Relaxed crystal structures

GaCrO3 (C2/m), relaxed in HSE06:
{"group": "C2/m", "cell": {"a": 12.292, "b": 3.042, "c": 5.793, "beta": 103.38}, "sites": [["Ga", "4i", 0.0899, 0, 0.8012], ["Cr", "4i", 0.3406, 0, 0.6741], ["O", "4i", 0.1631, 0, 0.1145], ["O", "4i", 0.173, 0, 0.5669], ["O", "4i", 0.4954, 0, 0.2543]]}

MnGaO3 (Ibca), relaxed in r2SCAN:
{"group": "Ibca", "cell": {"a": 9.298, "b": 9.37, "c": 9.356}, "sites": [["Ga", "8a", 0, 0, 0], ["Ga", "8c", 0.2896, 0, 0.25], ["Mn", "8d", 0.25, 0.2829, 0], ["Mn", "8e", 0, 0.25, 0.281], ["O", "16f", 0.1347, 0.1413, 0.9077], ["O", "16f", 0.9212, 0.1299, 0.1434], ["O", "16f", 0.1477, 0.9166, 0.1259]]}

MnGaO3 (P-1), relaxed in r2SCAN:
{"group": "P-1", "cell": {"a": 5.611, "b": 5.263, "c": 5.376, "alpha": 56.27, "beta": 53.01, "gamma": 56.67}, "sites": [["Ga", "2i", 0.3551, 0.3516, 0.354], ["Mn", "2i", 0.1452, 0.1578, 0.1441], ["O", "2i", 0.5871, 0.9342, 0.2523], ["O", "2i", 0.271, 0.5264, 0.9536], ["O", "2i", 0.9461, 0.2445, 0.5533]]}
